Relaxed structures: amorphous C68H13Si13O6 at 2.503 g/cm³

A learned potential made each cell by melting and quenching, and DFT then relaxed it at 0 K.

A cell of the glass, at a fixed density (C74H14O7Si14), relaxed in r2SCAN+rVV10:
109
Lattice="9.7756 0 0 0 9.7756 0 0 0 9.7756" pbc="T T T"
O 0.752 9.699 0.008
O 6.313 7.968 0.152
H 8.656 8.505 0.26
O 7.044 0.685 0.385
C 6.538 4.787 0.534
C 9.009 5.988 0.547
C 0.59 6.266 0.52
O 9.673 2.985 0.552
C 5.378 3.993 0.648
C 3.086 7.455 0.643
C 3.709 8.706 0.572
Si 7.393 8.933 0.859
C 4.25 1.198 1.242
C 2.178 4.515 1.391
C 4.083 9.586 1.604
Si 0.733 0.049 1.665
C 7.086 5.4 1.733
C 1.474 5.883 1.659
C 8.364 5.905 1.778
C 2.524 6.949 1.755
Si 0.492 2.35 1.992
C 4.998 3.532 1.956
C 4.201 2.313 2.123
H 2.055 9.552 2.221
C 1.992 3.463 2.409
H 7.467 3.081 2.533
O 7.571 8.81 2.489
H 5.467 6.3 2.754
C 6.22 5.504 2.941
C 0.778 5.901 3.046
C 9.109 6.488 2.971
Si 9.13 8.443 3.027
C 4.383 9.207 2.98
H 7.731 1.463 3.127
C 3.104 2.486 3.069
C 5.513 4.174 3.099
C 2.742 7.348 3.084
H 5.659 1.134 3.218
H 2.625 1.54 3.343
C 7.821 2.526 3.405
C 9.358 2.794 3.549
C 3.797 8.099 3.611
C 5.225 0.292 3.723
Si 0.844 4.194 3.781
C 1.869 6.582 3.877
H 3.416 2.991 3.979
C 7.006 5.886 4.171
C 8.315 6.251 4.215
C 5.787 3.545 4.401
C 6.878 2.764 4.563
C 2.505 5.88 4.917
C 0.011 8.766 4.878
C 5.598 0.023 5.031
Si 0.198 1.774 5.023
C 3.986 7.853 5.094
C 1.004 0.039 5.178
C 1.963 4.627 5.22
C 3.798 6.388 5.332
H 7.306 7.981 5.302
H 3.061 1.538 5.427
C 4.868 4.139 5.391
C 4.88 5.565 5.418
C 6.287 6.059 5.492
C 8.925 6.538 5.502
H 3.116 8.352 5.515
C 5.243 8.476 5.614
C 0.137 7.539 5.672
C 7.101 2.046 5.83
C 6.407 7.583 5.754
C 6.407 0.724 5.911
C 8.537 1.622 6.078
C 2.586 3.781 6.157
C 2.007 9.657 6.193
C 2.973 0.929 6.315
C 3.924 3.557 6.298
Si 8.714 9.65 6.496
Si 1.119 2.871 6.732
C 7.089 5.434 6.652
C 8.348 6.037 6.684
C 0.899 7.557 6.856
C 6.029 8.395 6.977
C 1.991 8.481 7.103
C 6.848 9.679 7.065
C 3.789 1.307 7.366
C 4.405 2.678 7.369
Si 6.298 2.862 7.417
O 0.341 3.997 7.719
C 6.655 4.662 7.751
H 2.545 5.278 7.755
C 8.957 6.23 7.921
C 0.419 6.859 7.966
O 1.102 1.877 8.234
C 2.831 8.168 8.155
Si 9.727 0.56 8.485
H 4.999 6.502 8.521
C 3.989 0.653 8.612
Si 7.435 1.151 8.59
H 4.042 5.4 8.635
Si 5.379 7.885 8.587
C 2.955 5.466 8.747
C 3.839 9.005 8.881
Si 0.904 3.411 9.13
C 7.175 5.034 9.053
C 8.342 5.802 9.099
C 2.576 6.961 9.087
Si 4.155 3.271 9.236
C 1.129 6.782 9.163
C 4.241 1.513 9.659
C 2.506 4.256 9.698

A cell of the glass, at a fixed density (C73H14O6Si14), relaxed in r2SCAN+rVV10:
107
Lattice="9.7103 0 0 0 9.7103 0 0 0 9.7103" pbc="T T T"
C 4.279 9.237 0.096
O 3.669 5.214 0.298
Si 2.564 8.584 0.495
Si 7.535 9.187 0.524
O 5.172 2.903 0.737
C 1.649 3.476 0.658
C 0.821 4.678 0.891
Si 6.497 3.763 0.953
Si 8.804 7.42 0.95
Si 3.963 1.919 1.118
Si 1.314 0.972 1.273
Si 4.861 5.92 1.26
O 7.565 2.74 1.476
Si 5.418 8.729 1.533
C 2.452 2.893 1.636
O 5.944 4.937 1.931
Si 7.862 1.248 2.021
Si 1.732 6.185 2.036
C 0.019 4.342 2.143
C 2.873 7.747 2.091
C 0.265 7.188 2.328
C 4.336 7.28 2.302
C 9.66 1.592 2.422
C 8.62 6.559 2.597
C 8.765 5.155 2.765
C 4.182 1.013 2.9
C 0.122 3.071 2.999
C 2.61 3.571 3.085
C 2.609 5.086 3.111
C 5.39 9.696 3.152
C 2.76 0.553 3.287
Si 0.435 8.669 3.329
C 2.505 8.715 3.304
C 7.752 7.352 3.489
C 0.364 0.788 3.641
C 6.65 0.868 3.575
C 8.248 8.638 3.632
C 4.639 2.171 3.679
C 1.737 1.35 3.838
C 3.909 3.306 3.785
C 8.043 4.553 3.814
C 4.236 6.945 3.836
C 3.701 5.551 3.877
C 1.494 2.885 3.963
C 8.686 3.268 3.963
C 5.95 2.065 4.203
C 6.728 6.647 4.197
C 4.453 4.464 4.341
C 3.519 8.237 4.331
C 7.72 0.078 4.417
C 6.898 5.247 4.384
C 4.987 8.858 4.392
C 9.035 0.962 4.737
H 0.84 5.406 4.716
C 5.469 7.343 4.682
C 8.512 2.328 4.907
C 6.32 3.014 5.143
C 5.752 4.408 5.068
H 0.469 7.468 5.09
H 5.102 9.507 5.267
C 1.292 3.439 5.434
H 7.297 9.517 5.396
H 8.464 7.337 5.484
C 0.968 4.812 5.613
C 3.004 8.148 5.686
C 7.532 2.814 5.879
C 9.43 7.621 5.891
H 2.035 8.563 5.937
C 9.685 0.502 5.961
C 5.221 7.104 6.251
C 9.531 8.976 6.47
C 3.727 7.5 6.611
C 1.212 2.675 6.678
Si 5.475 5.303 6.756
C 0.694 5.444 6.84
C 0.714 1.33 6.88
C 7.971 3.365 7.042
C 0.02 6.747 7.042
C 6.259 7.934 7.06
H 5.943 8.975 7.111
H 4.962 0.892 7.296
H 8.912 2.972 7.389
C 7.444 7.745 7.733
H 7.66 0.188 7.788
C 1.3 3.413 7.923
Si 7.4 4.882 7.864
C 8.373 6.52 7.917
C 3.208 7.264 7.938
H 4.783 2.512 7.953
C 9.649 9.011 7.959
C 0.636 0.673 8.144
C 0.932 4.783 8.068
C 5.027 1.477 8.221
C 0.589 7.615 8.248
C 8.062 9.028 8.317
H 6.063 1.466 8.569
C 2.04 7.635 8.634
H 3.077 0.912 8.698
Si 4.283 5.97 8.656
H 4.659 8.605 8.998
C 1.365 2.739 9.139
C 9.395 6.621 9.144
C 4.023 0.933 9.24
C 0.986 1.402 9.266
C 0.455 5.319 9.297
O 7.175 4.483 9.425
O 5.54 6.582 9.601

A cell of the glass, at a fixed density (C74H14O7Si14), relaxed in r2SCAN+rVV10:
109
Lattice="9.7756 0 0 0 9.7756 0 0 0 9.7756" pbc="T T T"
H 8.938 3.223 0.185
C 5.541 7.135 0.225
C 5.626 8.6 0.245
C 4.784 0.973 0.532
C 3.598 1.839 0.634
C 6.977 6.606 0.573
Si 0.753 7.256 0.72
C 6.813 8.977 0.822
C 6.033 1.354 1.103
C 7.141 0.49 1.173
C 7.674 7.853 1.207
C 9.102 8.306 1.162
C 3.878 3.077 1.374
C 6.867 5.444 1.543
Si 2.441 4.142 1.577
C 8.431 0.841 1.725
C 6.225 2.608 1.679
C 7.822 4.473 1.694
Si 4.553 6.627 1.742
C 9.437 9.553 1.685
Si 2.287 1.218 1.974
C 7.507 3.084 1.985
C 5.063 3.338 1.966
O 3.052 5.802 2.042
C 8.618 2.176 2.158
C 1.305 2.848 2.201
C 1.051 9.717 2.192
H 7.509 7.742 2.291
C 0.001 2.974 2.541
C 5.817 5.564 2.59
Si 1.681 6.772 2.645
O 4.32 8.018 2.561
Si 9.214 4.771 2.861
C 5.082 4.328 3.021
O 0.905 5.432 3.142
H 5.24 1.677 3.604
C 1.402 9.287 3.567
Si 3.913 1.069 3.732
O 8.393 5.813 3.911
C 1.922 8.052 3.901
C 4.269 4.367 4.111
Si 6.859 6.278 4.063
O 6.513 7.896 4.126
Si 4.842 8.044 4.128
C 2.825 2.244 4.635
C 3.147 3.625 4.707
H 8.019 3.739 4.729
O 4.37 9.5 4.67
Si 8.879 0.519 4.757
C 1.105 0.359 4.869
C 1.541 1.824 5.012
Si 4.5 5.898 5.088
C 2.092 7.96 5.307
O 6.155 5.665 5.403
C 0.616 2.729 5.543
C 2.3 4.461 5.469
C 8.033 3.327 5.737
C 9.021 2.177 5.804
C 0.988 4.095 5.839
H 7.013 3.028 5.981
C 1.764 9.255 5.983
C 2.943 5.678 6.059
C 2.234 6.954 6.185
H 5.117 2.037 6.361
H 6.318 0.138 6.553
C 0.06 4.913 6.625
H 5.06 7.192 6.592
C 8.565 4.264 6.808
C 8.469 9.563 6.755
C 7.093 9.233 6.887
Si 3.254 0.249 6.98
C 9.061 1.193 6.953
C 9.347 8.5 7.007
C 4.368 1.694 7.067
H 3.175 5.368 7.079
H 6.341 5.57 7.23
C 0.984 8.76 7.227
C 1.556 7.273 7.446
C 0.334 6.194 7.544
C 8.998 7.224 7.465
C 6.758 8.041 7.484
C 5.345 7.612 7.565
H 4.717 8.481 7.643
C 0.218 1.299 7.962
C 7.738 7.144 7.983
C 3.977 2.452 8.124
C 8.17 3.748 8.07
C 6.139 5.499 8.297
C 1.003 0.087 8.398
C 6.892 3.228 8.384
C 5.79 4.077 8.407
C 4.438 3.759 8.51
C 2.43 0.544 8.593
C 0.563 2.568 8.58
C 5.116 6.558 8.648
H 6.812 2.218 8.776
C 3.726 6.093 8.939
C 3.37 9.189 8.938
C 2.885 1.913 9.034
C 1.8 2.891 9.024
C 9.297 3.564 8.994
C 3.459 4.749 8.967
C 7.377 6.096 8.964
Si 2.538 7.509 9.013
H 8.179 5.396 9.104
Si 0.492 5.237 9.226
H 0.55 9.444 9.303
C 2.116 4.289 9.454
C 4.59 9.5 9.707

A cell of the glass, at a fixed density (C73H14O6Si14), relaxed in r2SCAN+rVV10:
107
Lattice="9.7103 0 0 0 9.7103 0 0 0 9.7103" pbc="T T T"
Si 2.493 3.075 0.016
Si 3.913 1.171 0.183
O 5.359 1.954 0.432
C 7.778 6.437 0.361
H 1.154 0.131 0.496
C 6.844 7.646 0.632
C 7.547 8.936 0.558
C 8.793 1.19 0.817
C 3.921 6.696 0.792
C 3.568 8.206 0.842
C 8.936 3.625 0.974
O 5.559 4.592 1.047
C 8.626 9.508 1.231
H 1.963 3.585 1.274
C 1.201 9.178 1.361
C 9.371 2.334 1.462
C 8.66 6.066 1.532
H 1.544 6.346 1.507
C 3.82 9.523 1.62
C 9.267 4.791 1.752
C 2.512 8.734 1.774
Si 5.646 2.486 1.946
C 0.003 8.862 1.923
Si 4.849 5.785 2.015
H 6.711 0.412 2.214
C 1.62 6.628 2.548
Si 6.491 7.312 2.475
C 0.522 2.263 2.583
O 4.196 2.884 2.555
O 6.913 3.287 2.627
C 4.595 0.162 2.83
C 5.893 0.849 2.79
H 0.951 1.309 2.844
C 8.409 6.878 2.786
C 0.415 4.639 2.894
C 2.329 7.805 2.872
C 9.207 8.099 3.099
C 0.933 3.401 3.291
H 7.56 5.045 3.335
O 4.046 5.257 3.306
C 0.986 5.854 3.49
H 6.236 8.323 3.497
C 7.809 6 3.77
Si 3.773 3.739 3.86
C 4.169 0.244 4.14
C 6.215 1.291 4.156
Si 7.163 2.889 4.224
C 2.509 8.107 4.156
C 2.035 3.362 4.321
C 9.291 8.654 4.367
C 0.312 0.207 4.769
C 1.022 6.274 4.846
C 3.046 9.299 4.821
C 5.168 0.873 4.958
C 7.403 6.184 5.066
C 1.946 7.311 5.156
C 1.737 0.355 5.307
C 8.243 8.502 5.384
C 9.104 0.994 5.462
C 4.671 3.793 5.493
C 6.225 3.9 5.525
H 4.399 7.907 5.633
Si 2.034 2.124 5.741
C 7.37 7.487 5.699
Si 2.007 4.477 5.842
C 6.659 5.279 5.838
C 8.113 0.085 5.949
Si 8.776 2.793 5.919
H 4.052 5.905 5.906
C 0.588 5.541 5.996
C 3.658 8.575 6.106
C 3.826 4.894 6.26
H 1.592 9.628 6.309
C 5.052 1.02 6.445
C 2.431 7.698 6.379
C 6.971 2.928 6.481
C 6.401 7.391 6.742
Si 4.042 2.607 6.769
C 7.255 0.442 6.926
C 6.411 1.597 6.919
C 6.147 6.01 6.943
C 4.516 9.392 7.135
C 1.145 5.901 7.263
Si 0.745 3.173 7.496
C 1.696 7.262 7.587
C 5.774 8.397 7.648
C 4.114 4.688 7.785
H 0.849 7.961 7.775
C 6.598 2.667 7.909
H 2.683 0.39 8.001
C 1.579 4.777 7.979
C 6.793 9.36 8.012
H 5.681 3.148 8.231
C 5.433 5.52 8.157
C 3.629 9.689 8.4
C 2.588 7.243 8.744
O 1.311 2.3 8.778
C 2.877 4.774 8.809
C 7.639 2.564 8.92
H 8.361 6.605 9.141
Si 5.21 7.332 9.131
C 3.431 8.38 9.092
C 7.287 0.096 9.183
C 8.03 1.322 9.383
Si 6.684 4.989 9.545
C 2.939 6.148 9.501
C 8.001 3.702 9.604

A cell of the glass, at a fixed density (C74H14O7Si14), relaxed in r2SCAN+rVV10:
109
Lattice="9.7756 0 0 0 9.7756 0 0 0 9.7756" pbc="T T T"
H 7.116 7.413 0.065
C 9.105 9.428 0.51
Si 7.525 2.045 0.587
Si 8.828 3.878 0.592
C 3.248 4.336 0.595
C 6.236 7.059 0.624
C 5.036 9.337 0.56
H 2.986 3.269 0.704
C 3.853 0.323 0.88
C 6.151 3.507 0.853
C 7.198 4.643 1.02
O 9.695 6.599 1.056
Si 1.066 5.44 1.319
C 5.465 8.162 1.282
Si 1.392 1.98 1.424
H 2.92 6.834 1.412
H 1.922 8.696 1.395
C 6.65 5.915 1.498
C 0.542 3.753 1.854
C 6.518 1.577 2.012
C 5.509 2.574 1.966
C 3.301 4.825 2.038
Si 9.756 0.321 2.078
C 2.942 0.656 2.09
C 2.581 6.153 2.206
C 1.835 9.298 2.298
C 5.004 7.981 2.565
C 4.321 2.611 2.701
C 6.31 5.992 2.824
C 6.821 0.66 2.948
H 4.337 8.736 2.906
C 3.543 3.817 2.952
C 8.231 0.303 3.234
C 3.686 1.292 3.307
C 0.294 3.399 3.301
C 2.386 6.964 3.408
C 5.452 6.974 3.42
C 2.127 8.437 3.497
C 8.228 4.773 3.621
C 8.737 3.462 3.847
H 2.856 1.609 3.947
C 6.879 5.226 3.855
C 9.221 5.794 3.918
H 8.062 7.556 3.913
H 3.098 8.752 3.904
C 5.954 0.293 4.03
C 1.302 3.277 4.24
C 2.764 3.8 4.223
H 0.408 5.4 4.216
C 4.575 0.49 4.283
C 8.953 7.08 4.314
H 5.742 2.904 4.354
C 8.179 9.654 4.531
C 2.631 6.436 4.644
C 5.452 6.721 4.802
C 2.724 5.126 4.954
Si 1.248 9.1 5.044
C 6.83 9.525 4.97
C 6.382 5.67 5.089
C 8.383 2.998 5.175
C 5.841 2.863 5.432
C 9.62 7.808 5.409
H 2.662 7.099 5.501
C 9.224 9.35 5.484
C 4.088 0.075 5.562
C 0.96 3.153 5.612
C 3.376 3.225 5.568
H 4.914 7.268 5.559
C 7.15 2.936 5.906
C 2.635 0.138 6.011
C 9.466 3.034 6.113
C 4.642 2.85 6.16
C 2.907 4.622 6.242
C 6.437 9.32 6.263
C 2.145 3.335 6.427
C 5.078 9.49 6.56
Si 7.177 5.254 6.729
O 8.766 5.566 6.659
C 8.769 9.774 6.848
H 3.466 5.081 7.044
Si 9.692 6.837 6.962
C 2.469 0.593 7.307
C 7.448 3.376 7.302
O 1.484 6.484 7.259
C 7.441 9.517 7.251
C 8.959 3.068 7.538
O 6.429 6.349 7.686
C 2.123 2.904 7.841
Si 4.077 2.575 7.925
C 4.788 9.64 7.908
Si 9.363 1.227 8.012
C 1.467 1.447 8.1
H 6.762 2.979 8.059
C 3.616 0.593 8.191
O 3.905 6.908 8.448
O 9.092 7.403 8.359
C 9.721 3.825 8.645
Si 2.323 6.561 8.649
C 7.07 9.695 8.629
C 1.321 3.904 8.691
Si 5.356 6.243 8.885
C 5.71 9.531 8.99
C 8.196 0.526 9.434
O 1.651 7.83 9.42
C 3.155 0.79 9.541
C 1.879 1.313 9.549
Si 4.869 4.09 9.468
C 2.045 4.931 9.554
Si 0.007 7.872 9.754

A cell of the glass, at a fixed density (C73H14O6Si14), relaxed in r2SCAN+rVV10:
107
Lattice="9.7103 0 0 0 9.7103 0 0 0 9.7103" pbc="T T T"
C 2.162 2.664 0.065
O 2.197 8.725 0.073
C 7.685 7.132 0.22
C 0.636 5.647 0.308
Si 4.891 0.508 0.454
H 9.298 5.448 0.451
C 5.814 5.807 0.478
C 8.861 9.578 0.484
C 9.652 1.052 0.572
H 3.789 3.843 0.649
O 6.36 0.764 1.127
Si 7.063 2.298 1.097
C 2.916 5.584 1.117
H 4.3 7.596 1.2
C 1.96 2.077 1.334
C 1.509 5.351 1.291
Si 3.132 8.421 1.398
C 7.792 7.633 1.519
C 8.488 8.875 1.642
O 3.889 0.133 1.681
C 0.832 1.332 1.67
C 5.851 5.98 1.905
H 2.749 2.188 2.064
C 3.56 5.112 2.24
H 9.216 3.448 2.34
C 1.295 4.672 2.534
C 7.016 6.791 2.519
O 2.3 7.799 2.608
H 8.224 0.996 2.663
C 4.825 5.561 2.74
H 5.559 8.177 2.687
C 8.81 0.069 2.814
C 0.531 0.621 2.898
C 9.626 4.252 2.97
C 2.591 4.393 3.033
H 0.055 7.755 3.184
Si 8.124 5.436 3.387
C 6.237 7.772 3.457
C 6.884 8.978 3.989
C 1.221 0.41 4.089
C 8.383 9.152 4.084
C 4.232 2.545 4.178
C 3.067 3.572 4.172
C 4.904 5.771 4.222
Si 2.465 7.668 4.232
C 9.522 8.065 4.205
C 6.033 0.319 4.308
C 3.737 1.208 4.319
C 4.584 0.078 4.396
C 5.641 2.816 4.54
Si 6.396 4.589 4.549
C 5.258 7.217 4.486
C 6.58 1.656 4.672
Si 0.291 3.741 4.713
C 4.154 8.338 4.727
C 2.238 1.29 4.763
C 1.028 8.799 4.755
C 1.955 2.865 4.929
C 7.864 1.632 5.22
Si 8.905 6.635 5.163
C 8.383 0.245 5.32
C 2.025 6.173 5.404
Si 3.535 4.911 5.484
C 0.623 5.444 5.614
C 8.825 2.662 5.704
C 5.029 7.734 5.877
C 1.559 8.529 6.137
C 2.484 0.968 6.219
H 5.754 8.472 6.213
C 2.33 3.223 6.436
Si 5.245 3.454 6.383
C 2.099 7.289 6.393
C 8.135 7.748 6.469
C 8.382 9.218 6.489
C 3.181 2.087 6.763
Si 7.154 4.507 6.819
H 5.018 1.033 6.939
C 9.549 2.373 6.878
C 2.173 9.585 6.922
C 4.494 6.906 7.023
C 4.543 1.975 7.235
C 1.035 3.142 7.423
Si 0.501 4.929 7.388
C 3.074 7.185 7.496
C 7.618 7.25 7.625
C 8.528 0.204 7.736
H 8.735 4.669 7.741
C 9.145 1.439 7.862
C 6.809 6.029 7.949
C 5.312 6.311 7.963
H 0.526 7.04 8.407
Si 3.043 8.842 8.375
C 2.551 6.351 8.588
H 3.221 4.123 8.696
C 1.101 6.149 8.721
C 1.167 2.598 8.816
C 7.874 7.924 8.838
O 4.585 9.142 8.918
C 8.422 9.179 8.93
Si 4.816 2.379 9.011
C 0.113 1.729 9.073
C 4.81 6.014 9.286
O 6.292 2.993 9.491
C 3.399 3.381 9.463
C 7.105 5.832 9.482
C 3.412 6.048 9.592
H 7.707 4.941 9.703
